Relaxed structures: P63/mcm Ti5Si3(10-10) on Fm-3m Al(100)

4 cells of Ti5Si3(10-10) on 19 of Al(100), with [1-21-3] along [01-2]; the film is strained by +0.5% and −1.6% in the plane and +0.5% along its normal. The learned potential PET-MAD placed the film on the substrate, for up to three pairs of terminations. DFT then relaxed up to 6 Å on each side of the interface, with the rest of the substrate held and the rest of the film rigid, and the same atoms of each slab alone.

The interface (114 Al, 48 Si and 80 Ti atoms), relaxed in r2SCAN+rVV10:
242
Lattice="2.8127 8.4381 0 -16.8762 2.8127 0 0 0 38.4" pbc="T T F"
Al -7.034 1.403 7.485
Al -4.221 1.403 7.485
Al -1.409 1.403 7.485
Al -15.472 4.216 7.485
Al -12.659 4.216 7.485
Al -9.847 4.216 7.485
Al -7.034 4.216 7.485
Al -4.221 4.216 7.485
Al -1.409 4.216 7.485
Al 1.404 4.216 7.485
Al -12.659 7.028 7.485
Al -9.847 7.028 7.485
Al -7.034 7.028 7.485
Al -4.221 7.028 7.485
Al -1.409 7.028 7.485
Al 1.404 7.028 7.485
Al -12.659 9.841 7.485
Al -9.847 9.841 7.485
Al -7.034 9.841 7.485
Al -14.066 2.811 9.514
Al -11.253 2.811 9.514
Al -8.441 2.811 9.514
Al -5.628 2.811 9.514
Al -2.815 2.811 9.514
Al -0.002 2.811 9.514
Al -14.066 5.624 9.514
Al -11.253 5.624 9.514
Al -8.441 5.624 9.514
Al -5.628 5.624 9.514
Al -2.815 5.624 9.514
Al -0.002 5.624 9.514
Al -14.066 8.436 9.514
Al -11.253 8.436 9.514
Al -8.441 8.436 9.514
Al -5.628 8.436 9.514
Al -2.815 8.436 9.514
Al -0.002 8.436 9.514
Al 2.81 8.436 9.514
Al -7.032 1.406 11.528
Al -4.219 1.406 11.528
Al -1.407 1.406 11.528
Al -15.47 4.219 11.528
Al -12.657 4.219 11.528
Al -9.845 4.219 11.528
Al -7.032 4.219 11.528
Al -4.219 4.219 11.528
Al -1.407 4.219 11.528
Al 1.406 4.219 11.528
Al -12.657 7.031 11.528
Al -9.845 7.031 11.528
Al -7.032 7.031 11.528
Al -4.219 7.031 11.528
Al -1.407 7.031 11.528
Al 1.406 7.031 11.528
Al -12.657 9.844 11.528
Al -9.845 9.844 11.528
Al -7.032 9.844 11.528
Al -8.457 2.81 13.505
Al -5.625 2.805 13.516
Al -2.857 2.799 13.5
Al -0.054 2.804 13.472
Al -14.048 5.584 13.506
Al -11.236 5.611 13.504
Al -5.57 5.649 13.466
Al -2.77 5.644 13.518
Al -0.015 5.624 13.531
Al -8.448 5.663 13.511
Al -14.042 8.435 13.512
Al -0.043 8.412 13.484
Al -5.637 8.484 13.548
Al -2.802 8.461 13.509
Al -14.045 11.205 13.533
Al -14.042 2.796 13.554
Al -11.263 2.777 13.572
Al -11.213 8.469 13.551
Al -8.443 8.466 13.582
Al -1.54 1.297 15.383
Al -15.625 4.238 15.443
Al -9.868 4.174 15.434
Al -6.994 4.28 15.353
Al -15.494 6.947 15.389
Al -12.585 7.031 15.384
Al -6.889 7.029 15.436
Al -7.092 1.437 15.516
Al -1.476 4.066 15.506
Al -4.169 4.356 15.46
Al 1.419 7.007 15.485
Al -4.117 7.139 15.478
Al -4.266 1.524 15.598
Al -12.707 4.154 15.595
Al -1.413 7.049 15.559
Al -9.784 7.06 15.619
Al -12.456 9.929 15.744
Al -7.266 9.792 15.948
Al -9.894 9.823 16.903
Al -14.103 8.276 17.224
Al -0.088 5.305 17.268
Al -8.172 3.087 17.397
Al -5.552 3.539 17.472
Al 0.075 8.082 17.63
Al -2.871 8.81 17.61
Al -0.634 1.927 17.679
Al -14.534 3.699 17.724
Al -5.221 6.311 17.695
Al -9.745 5.254 17.818
Al -12.693 5.945 17.774
Al -7.941 7.428 17.756
Al -2.41 6.143 18.146
Al -3.35 2.28 18.202
Al -5.716 9.078 18.235
Al -11.774 3.417 18.286
Al -15.398 6.27 18.332
Al -10.742 7.782 18.296
Al -13.974 10.589 18.265
Ti -1.254 3.743 19.591
Ti -8.415 9.328 19.64
Ti -6.33 2.185 19.657
Ti -4.3 4.7 19.678
Ti 0.705 6.153 19.666
Ti -13.271 7.881 19.745
Ti -11.305 10.317 19.651
Ti -9.316 3.305 19.779
Ti -1.748 0.685 20.009
Ti -3.91 7.703 19.985
Ti -1.427 8.427 20.035
Ti -16.149 4.199 20.07
Ti -13.702 4.89 20.119
Ti -11.257 5.602 20.117
Ti -6.385 7.021 20.111
Ti -8.824 6.331 20.157
Si -6.94 4.514 20.456
Si -1.992 5.969 20.619
Si -3.621 2.436 20.652
Si -11.886 3.125 20.716
Si -15.573 6.671 20.717
Si -10.67 8.078 20.716
Si -5.789 9.464 20.675
Si -13.928 10.183 20.685
Si -0.955 2.414 21.887
Si -14.543 3.177 21.936
Si -4.681 6.017 21.915
Si 0.227 7.43 21.908
Si -7.987 8.037 21.947
Si -3.071 9.417 21.91
Si -9.649 4.601 21.988
Si -12.909 6.612 21.974
Ti -7.746 2.806 22.332
Ti -5.299 3.508 22.313
Ti -2.826 4.211 22.333
Ti -0.368 4.921 22.349
Ti -10.212 2.092 22.38
Ti -14.781 8.441 22.374
Ti -12.319 9.123 22.387
Ti -9.861 9.821 22.394
Ti -0.28 0.189 22.913
Ti -3.272 1.204 22.903
Ti -12.237 4.389 22.949
Ti -15.221 5.408 22.937
Ti -7.298 5.768 22.852
Ti -2.376 7.201 22.895
Ti -5.385 8.225 22.916
Ti -10.293 6.829 22.951
Ti -5.99 1.344 24.472
Si -8.748 1.696 24.501
Si -11.66 2.492 24.518
Ti -14.429 2.837 24.492
Ti -1.077 2.757 24.471
Si -3.845 3.108 24.486
Si -6.731 3.904 24.487
Ti -9.499 4.242 24.505
Si 1.074 4.513 24.502
Si -1.82 5.309 24.495
Ti -4.585 5.661 24.476
Ti -13.035 6.986 24.504
Ti 0.335 7.073 24.474
Ti -8.096 8.377 24.492
Si -10.871 8.728 24.52
Si -13.775 9.539 24.51
Ti -0.271 0.155 26.135
Ti -3.277 1.23 26.134
Ti -12.225 4.374 26.135
Ti -15.231 5.449 26.134
Ti -7.303 5.781 26.135
Ti -10.309 6.856 26.134
Ti -2.381 7.187 26.135
Ti -5.386 8.262 26.134
Ti -10.211 2.099 26.64
Ti -7.75 2.801 26.634
Ti -5.289 3.506 26.64
Ti -2.828 4.208 26.634
Ti -0.367 4.912 26.64
Ti -14.782 8.427 26.634
Ti -12.321 9.131 26.64
Ti -9.86 9.833 26.634
Si -5.881 1.016 27.04
Si -0.959 2.422 27.04
Si -14.54 3.182 27.04
Si -9.617 4.589 27.04
Si -4.695 5.995 27.04
Si -12.913 6.641 27.04
Si 0.227 7.401 27.04
Si -7.991 8.047 27.04
Si -3.647 2.494 28.417
Si -11.856 3.109 28.416
Si 1.276 3.9 28.417
Si -6.934 4.515 28.416
Si -2.012 5.922 28.416
Si -10.679 8.119 28.417
Si -5.756 9.526 28.417
Si -13.966 10.141 28.416
Ti -1.773 0.694 28.824
Ti -16.188 4.208 28.817
Ti -13.727 4.913 28.824
Ti -11.266 5.614 28.817
Ti -8.805 6.319 28.824
Ti -6.344 7.021 28.817
Ti -3.883 7.725 28.824
Ti -1.422 8.427 28.817
Ti -6.246 2.253 29.377
Ti -9.256 3.349 29.373
Ti -1.324 3.659 29.377
Ti -4.334 4.755 29.373
Ti 0.589 6.162 29.373
Ti -13.278 7.879 29.377
Ti -8.356 9.285 29.377
Ti -11.365 10.381 29.373
Ti -3.519 2.096 30.855
Ti -11.985 3.509 30.853
Ti -7.062 4.915 30.853
Ti -15.473 6.315 30.855
Ti -2.14 6.322 30.853
Ti -10.551 7.721 30.855
Ti -5.628 9.128 30.855
Ti -14.094 10.541 30.853
Si -0.762 1.794 30.976
Si -14.74 3.811 30.976
Si -9.817 5.217 30.976
Si -12.716 6.013 30.976
Si -4.895 6.623 30.976
Si -7.794 7.42 30.976
Si 0.027 8.03 30.976
Si -2.872 8.826 30.976

The strained slab of P63/mcm Ti5Si3(10-10) alone (48 Si and 80 Ti atoms), relaxed in r2SCAN+rVV10:
128
Lattice="2.8127 8.4381 0 -16.8762 2.8127 0 0 0 25.6" pbc="T T F"
Ti -6.233 2.174 7.223
Ti -9.274 3.44 7.222
Ti -1.311 3.58 7.223
Ti -4.352 4.846 7.222
Ti 0.571 6.252 7.223
Ti -13.266 7.799 7.223
Ti -8.343 9.205 7.223
Ti -11.383 10.471 7.223
Ti -1.777 0.697 7.648
Ti -13.731 4.916 7.648
Ti -8.809 6.321 7.648
Ti -3.887 7.728 7.648
Ti -16.192 4.213 7.657
Ti -11.27 5.619 7.657
Ti -6.348 7.025 7.658
Ti -1.425 8.432 7.658
Si -3.656 2.496 7.815
Si -11.851 3.118 7.817
Si 1.266 3.902 7.817
Si -6.929 4.524 7.815
Si -2.007 5.93 7.815
Si -10.688 8.121 7.817
Si -5.766 9.527 7.815
Si -13.96 10.149 7.815
Si -5.879 0.988 9.43
Si -0.956 2.395 9.43
Si -14.552 3.217 9.43
Si -9.63 4.623 9.43
Si -4.707 6.03 9.43
Si -12.91 6.614 9.43
Si 0.215 7.437 9.431
Si -7.989 8.02 9.43
Ti -10.215 2.102 9.702
Ti -7.754 2.806 9.706
Ti -5.293 3.509 9.702
Ti -2.832 4.212 9.706
Ti -0.371 4.916 9.702
Ti -14.786 8.432 9.706
Ti -12.325 9.135 9.702
Ti -9.864 9.838 9.706
Ti -0.266 0.137 10.271
Ti -3.289 1.256 10.271
Ti -12.22 4.356 10.272
Ti -15.242 5.475 10.271
Ti -7.298 5.763 10.271
Ti -10.32 6.881 10.271
Ti -2.375 7.169 10.271
Ti -5.399 8.288 10.271
Ti -6.003 1.371 11.913
Si -8.767 1.71 11.888
Si -11.663 2.495 11.889
Ti -14.428 2.835 11.912
Ti -1.08 2.777 11.913
Si -3.845 3.117 11.888
Si -6.741 3.902 11.889
Ti -9.505 4.242 11.912
Si 1.078 4.523 11.888
Si -1.819 5.308 11.889
Ti -4.583 5.648 11.912
Ti -13.034 6.996 11.912
Ti 0.339 7.054 11.912
Ti -8.112 8.402 11.913
Si -10.876 8.742 11.889
Si -13.773 9.527 11.889
Ti -0.274 0.159 13.53
Ti -3.28 1.234 13.53
Ti -12.228 4.378 13.53
Ti -15.234 5.453 13.53
Ti -7.306 5.785 13.53
Ti -10.312 6.859 13.53
Ti -2.384 7.191 13.53
Ti -5.39 8.266 13.53
Ti -10.215 2.103 14.035
Ti -7.754 2.805 14.03
Ti -5.292 3.509 14.035
Ti -2.832 4.211 14.03
Ti -0.37 4.916 14.035
Ti -14.786 8.43 14.03
Ti -12.324 9.135 14.035
Ti -9.863 9.837 14.03
Si -5.885 1.02 14.436
Si -0.962 2.426 14.436
Si -14.543 3.186 14.436
Si -9.621 4.593 14.436
Si -4.699 5.999 14.436
Si -12.916 6.645 14.436
Si 0.224 7.405 14.436
Si -7.994 8.051 14.436
Si -3.65 2.498 15.813
Si -11.86 3.113 15.812
Si 1.272 3.904 15.813
Si -6.937 4.519 15.812
Si -2.015 5.926 15.812
Si -10.682 8.123 15.813
Si -5.76 9.53 15.813
Si -13.969 10.145 15.812
Ti -1.776 0.698 16.219
Ti -16.192 4.212 16.212
Ti -13.731 4.917 16.219
Ti -11.27 5.618 16.212
Ti -8.808 6.323 16.219
Ti -6.347 7.024 16.212
Ti -3.886 7.729 16.219
Ti -1.425 8.431 16.212
Ti -6.25 2.257 16.772
Ti -9.259 3.353 16.769
Ti -1.328 3.663 16.772
Ti -4.337 4.759 16.769
Ti 0.585 6.166 16.769
Ti -13.282 7.882 16.772
Ti -8.359 9.289 16.772
Ti -11.369 10.385 16.769
Ti -11.988 3.513 18.249
Ti -7.066 4.919 18.249
Ti -2.144 6.326 18.249
Ti -14.098 10.545 18.249
Ti -3.522 2.1 18.251
Ti -15.476 6.319 18.251
Ti -10.554 7.725 18.251
Ti -5.632 9.132 18.251
Si -0.765 1.798 18.371
Si -14.743 3.814 18.372
Si -9.821 5.221 18.372
Si -12.72 6.017 18.371
Si -4.899 6.627 18.372
Si -7.797 7.424 18.371
Si 0.024 8.033 18.372
Si -2.875 8.83 18.371

The interface (114 Al, 48 Si and 80 Ti atoms), relaxed in r2SCAN+rVV10:
242
Lattice="2.8127 8.4381 0 -16.8762 2.8127 0 0 0 38.4" pbc="T T F"
Al -7.034 1.403 7.471
Al -4.221 1.403 7.471
Al -1.409 1.403 7.471
Al -15.472 4.216 7.471
Al -12.659 4.216 7.471
Al -9.847 4.216 7.471
Al -7.034 4.216 7.471
Al -4.221 4.216 7.471
Al -1.409 4.216 7.471
Al 1.404 4.216 7.471
Al -12.659 7.028 7.471
Al -9.847 7.028 7.471
Al -7.034 7.028 7.471
Al -4.221 7.028 7.471
Al -1.409 7.028 7.471
Al 1.404 7.028 7.471
Al -12.659 9.841 7.471
Al -9.847 9.841 7.471
Al -7.034 9.841 7.471
Al -14.066 2.811 9.501
Al -11.253 2.811 9.501
Al -8.441 2.811 9.501
Al -5.628 2.811 9.501
Al -2.815 2.811 9.501
Al -0.002 2.811 9.501
Al -14.066 5.624 9.501
Al -11.253 5.624 9.501
Al -8.441 5.624 9.501
Al -5.628 5.624 9.501
Al -2.815 5.624 9.501
Al -0.002 5.624 9.501
Al -14.066 8.436 9.501
Al -11.253 8.436 9.501
Al -8.441 8.436 9.501
Al -5.628 8.436 9.501
Al -2.815 8.436 9.501
Al -0.002 8.436 9.501
Al 2.81 8.436 9.501
Al -7.032 1.406 11.515
Al -4.219 1.406 11.515
Al -1.407 1.406 11.515
Al -15.47 4.219 11.515
Al -12.657 4.219 11.515
Al -9.845 4.219 11.515
Al -7.032 4.219 11.515
Al -4.219 4.219 11.515
Al -1.407 4.219 11.515
Al 1.406 4.219 11.515
Al -12.657 7.031 11.515
Al -9.845 7.031 11.515
Al -7.032 7.031 11.515
Al -4.219 7.031 11.515
Al -1.407 7.031 11.515
Al 1.406 7.031 11.515
Al -12.657 9.844 11.515
Al -9.845 9.844 11.515
Al -7.032 9.844 11.515
Al -5.622 2.832 13.449
Al -8.443 8.44 13.443
Al -8.457 2.848 13.467
Al -2.799 2.809 13.454
Al 0.015 2.791 13.5
Al -11.236 2.862 13.502
Al -8.467 5.631 13.509
Al -5.641 5.64 13.46
Al -2.797 5.642 13.505
Al -0.001 5.592 13.491
Al -14.059 8.4 13.533
Al -5.626 8.427 13.462
Al -2.787 8.436 13.499
Al -0.016 8.408 13.508
Al -11.265 8.453 13.513
Al -14.068 11.219 13.543
Al -14.047 2.843 13.556
Al -14.045 5.628 13.567
Al -11.266 5.622 13.556
Al -7.049 1.443 15.366
Al -4.214 1.543 15.438
Al -1.452 4.198 15.373
Al -4.34 4.336 15.421
Al -9.761 7.089 15.4
Al -7.029 9.793 15.374
Al -9.747 9.956 15.417
Al -1.487 1.275 15.465
Al -15.483 4.21 15.53
Al -7.111 4.214 15.466
Al -6.928 6.943 15.485
Al 1.386 6.862 15.503
Al -4.153 7.077 15.492
Al -9.902 4.218 15.638
Al 1.371 4.156 15.61
Al -12.607 7.024 15.577
Al -1.355 7.084 15.631
Al -12.635 9.851 15.554
Al -12.64 4.27 15.788
Al -8.562 2.43 17.338
Al -8.144 8.278 17.318
Al -2.831 8.905 17.335
Al -0.305 2.531 17.386
Al -3.054 3.354 17.377
Al -10.871 8.835 17.427
Al -5.918 3.086 17.577
Al -5.538 5.656 17.646
Al -5.383 8.255 17.581
Al -8.264 5.182 17.745
Al -0.462 5.176 17.674
Al -14.276 5.588 17.73
Al -10.735 6.176 17.664
Al -13.59 8.368 17.729
Al -3.014 0.784 17.79
Al -11.463 2.482 17.828
Al -15.187 2.936 17.84
Al -2.864 6.247 17.8
Al 1.889 7.82 17.865
Si -7.202 6.807 19.431
Si -0.109 1.077 19.544
Si -3.887 4.64 19.498
Si -12.174 5.235 19.476
Si 1.093 6.022 19.501
Si -2.154 8.084 19.533
Si -10.849 10.361 19.52
Ti -6.997 1.474 19.641
Si -8.893 3.37 19.554
Ti -4.46 2.15 19.697
Ti -1.955 2.863 19.748
Ti -6.731 9.335 19.664
Ti 0.496 3.553 19.776
Ti -11.579 7.801 19.804
Ti -9.152 8.523 19.759
Ti -13.971 7.037 20.017
Ti -6.465 4.43 20.122
Ti -4.633 7.007 20.065
Ti -9.587 5.641 20.226
Ti -13.482 9.975 20.179
Ti -14.455 4.173 20.297
Ti -1.517 5.795 20.303
Ti 0.409 8.329 20.328
Ti -11.442 3.093 20.543
Si -3.046 1.772 21.914
Si -5.949 2.583 21.862
Si -0.989 3.947 21.944
Si -5.194 8.789 21.851
Si -8.052 9.553 21.949
Ti -0.288 1.386 22.006
Ti -8.71 2.92 21.986
Ti -3.774 4.333 21.977
Ti -12.242 5.654 21.992
Ti 1.148 5.719 21.997
Si -15.084 5.935 22.007
Ti -7.318 7.013 21.956
Si -10.08 7.418 21.951
Si -12.923 8.251 21.991
Ti -2.416 8.453 21.978
Ti -10.822 9.966 21.992
Ti -4.594 6.926 23.548
Ti -11.426 3.014 23.596
Ti -14.428 4.095 23.602
Ti -6.513 4.426 23.566
Ti -9.528 5.505 23.56
Ti -1.581 5.836 23.573
Ti 0.315 8.33 23.577
Ti -13.548 10.076 23.601
Ti -6.958 1.454 24.044
Ti -4.509 2.162 24.066
Ti -2.047 2.863 24.086
Ti 0.412 3.569 24.131
Ti -13.99 7.085 24.077
Ti -11.52 7.782 24.12
Ti -9.06 8.484 24.103
Ti -6.595 9.183 24.082
Si -0.167 1.069 24.493
Si -8.83 3.248 24.494
Si -3.908 4.655 24.494
Si -12.121 5.288 24.493
Si 1.014 6.061 24.494
Si -7.198 6.695 24.493
Si -2.276 8.101 24.493
Si -10.94 10.28 24.494
Si -2.853 1.139 25.89
Si -6.145 3.179 25.89
Si -1.222 4.585 25.89
Si -14.807 5.358 25.89
Si -9.885 6.764 25.89
Si -4.962 8.171 25.89
Si -13.177 8.805 25.89
Si -8.254 10.211 25.89
Ti -15.398 2.863 26.278
Ti -12.936 3.566 26.281
Ti -10.476 4.27 26.278
Ti -8.014 4.973 26.281
Ti -5.554 5.676 26.278
Ti -3.091 6.379 26.281
Ti -0.631 7.082 26.278
Ti 1.831 7.785 26.281
Ti -5.456 0.92 26.794
Ti -8.466 1.989 26.794
Ti -0.533 2.327 26.794
Ti -3.544 3.395 26.794
Ti 1.378 4.802 26.794
Ti -12.487 6.546 26.794
Ti -7.565 7.952 26.794
Ti -10.576 9.021 26.794
Si 0.023 0.46 28.427
Ti -2.745 0.827 28.389
Ti -11.177 2.084 28.388
Si -13.942 2.453 28.428
Ti -6.255 3.49 28.388
Si -9.019 3.859 28.428
Si -11.931 4.679 28.427
Ti -1.332 4.896 28.388
Ti -14.699 5.046 28.389
Si -4.097 5.265 28.428
Si -7.009 6.085 28.427
Ti -9.777 6.452 28.389
Si 0.825 6.672 28.428
Si -2.087 7.491 28.427
Ti -4.855 7.859 28.389
Ti -13.286 9.115 28.388
Ti -8.469 2.013 30.099
Ti -0.523 2.308 30.095
Ti -3.547 3.419 30.099
Ti 1.375 4.826 30.099
Ti -12.477 6.527 30.095
Ti -7.555 7.934 30.095
Ti -10.579 9.045 30.099
Ti -2.633 9.34 30.095
Ti -15.4 2.863 30.559
Ti -12.937 3.569 30.57
Ti -10.478 4.27 30.559
Ti -8.015 4.975 30.57
Ti -5.556 5.676 30.559
Ti -3.093 6.381 30.57
Ti -0.633 7.082 30.559
Ti 1.829 7.788 30.57
Si -2.844 1.121 30.941
Si -6.157 3.2 30.94
Si -1.234 4.607 30.94
Si -14.798 5.34 30.941
Si -9.875 6.746 30.941
Si -4.953 8.152 30.941
Si -13.188 8.826 30.94
Si -8.266 10.232 30.94

The strained slab of P63/mcm Ti5Si3(10-10) alone (48 Si and 80 Ti atoms), relaxed in r2SCAN+rVV10:
128
Lattice="2.8127 8.4381 0 -16.8762 2.8127 0 0 0 25.6" pbc="T T F"
Si -0.175 1.085 7.025
Si -8.825 3.251 7.025
Si -3.903 4.658 7.025
Si -12.13 5.304 7.025
Si 1.019 6.064 7.025
Si -7.207 6.71 7.025
Si -2.285 8.117 7.025
Si -10.935 10.283 7.025
Ti -6.962 1.464 7.412
Ti -4.501 2.168 7.433
Ti -2.04 2.87 7.41
Ti 0.421 3.575 7.433
Ti -13.994 7.089 7.412
Ti -11.533 7.794 7.433
Ti -9.072 8.496 7.411
Ti -6.611 9.2 7.433
Ti -11.43 3.033 7.915
Ti -14.448 4.115 7.914
Ti -6.507 4.439 7.915
Ti -9.526 5.522 7.914
Ti -1.585 5.845 7.914
Ti -4.604 6.928 7.914
Ti 0.319 8.335 7.913
Ti -13.539 10.065 7.914
Si -3.038 1.752 9.549
Si -5.965 2.582 9.549
Si -1.042 3.988 9.549
Si -14.992 5.971 9.549
Si -10.069 7.377 9.549
Si -12.997 8.208 9.549
Si -5.147 8.784 9.549
Si -8.075 9.614 9.549
Ti -0.287 1.426 9.588
Ti -8.715 2.908 9.587
Ti -3.793 4.315 9.588
Ti -12.241 5.645 9.588
Ti 1.129 5.721 9.587
Ti -7.319 7.051 9.588
Ti -2.396 8.458 9.588
Ti -10.825 9.94 9.587
Ti -11.439 3.039 11.195
Ti -14.439 4.107 11.194
Ti -6.517 4.445 11.195
Ti -9.517 5.513 11.194
Ti -1.595 5.852 11.195
Ti -4.595 6.92 11.194
Ti 0.328 8.326 11.194
Ti -13.548 10.071 11.195
Ti -6.962 1.463 11.7
Ti -4.501 2.166 11.698
Ti -2.04 2.87 11.7
Ti 0.421 3.573 11.698
Ti -13.994 7.089 11.7
Ti -11.533 7.792 11.697
Ti -9.072 8.495 11.7
Ti -6.611 9.198 11.698
Si -0.169 1.077 12.103
Si -8.833 3.256 12.103
Si -3.911 4.662 12.103
Si -12.123 5.296 12.103
Si 1.012 6.068 12.103
Si -7.201 6.702 12.103
Si -2.279 8.109 12.103
Si -10.942 10.287 12.103
Si -2.856 1.146 13.5
Si -6.147 3.187 13.5
Si -1.225 4.593 13.5
Si -14.809 5.365 13.5
Si -9.887 6.772 13.5
Si -4.965 8.178 13.5
Si -13.179 8.812 13.5
Si -8.257 10.218 13.5
Ti -15.401 2.871 13.888
Ti -12.938 3.574 13.891
Ti -10.479 4.277 13.888
Ti -8.016 4.98 13.891
Ti -5.556 5.683 13.888
Ti -3.094 6.386 13.891
Ti -0.634 7.09 13.888
Ti 1.828 7.793 13.891
Ti -5.458 0.928 14.404
Ti -8.469 1.997 14.404
Ti -0.536 2.334 14.404
Ti -3.547 3.403 14.404
Ti 1.376 4.809 14.404
Ti -12.49 6.553 14.404
Ti -7.568 7.96 14.404
Ti -10.578 9.028 14.404
Si 0.02 0.467 16.037
Ti -2.748 0.834 15.999
Ti -11.179 2.091 15.998
Si -13.944 2.46 16.038
Ti -6.257 3.497 15.998
Si -9.022 3.866 16.038
Si -11.934 4.686 16.037
Ti -1.335 4.904 15.998
Ti -14.702 5.053 15.999
Si -4.1 5.273 16.038
Si -7.011 6.093 16.037
Ti -9.779 6.46 15.999
Si 0.823 6.679 16.038
Si -2.089 7.499 16.037
Ti -4.857 7.866 15.999
Ti -13.289 9.123 15.998
Ti -5.448 0.909 17.704
Ti -8.472 2.02 17.709
Ti -0.526 2.316 17.704
Ti -3.55 3.427 17.709
Ti 1.373 4.833 17.709
Ti -12.48 6.535 17.704
Ti -7.557 7.941 17.704
Ti -10.581 9.052 17.709
Ti -15.403 2.871 18.169
Ti -12.94 3.576 18.18
Ti -10.48 4.277 18.169
Ti -8.018 4.982 18.18
Ti -5.558 5.683 18.169
Ti -3.096 6.389 18.18
Ti -0.636 7.09 18.169
Ti 1.827 7.795 18.18
Si -6.159 3.208 18.55
Si -1.237 4.614 18.55
Si -13.191 8.833 18.55
Si -8.269 10.24 18.55
Si -2.846 1.128 18.551
Si -14.8 5.347 18.551
Si -9.878 6.753 18.551
Si -4.956 8.16 18.551
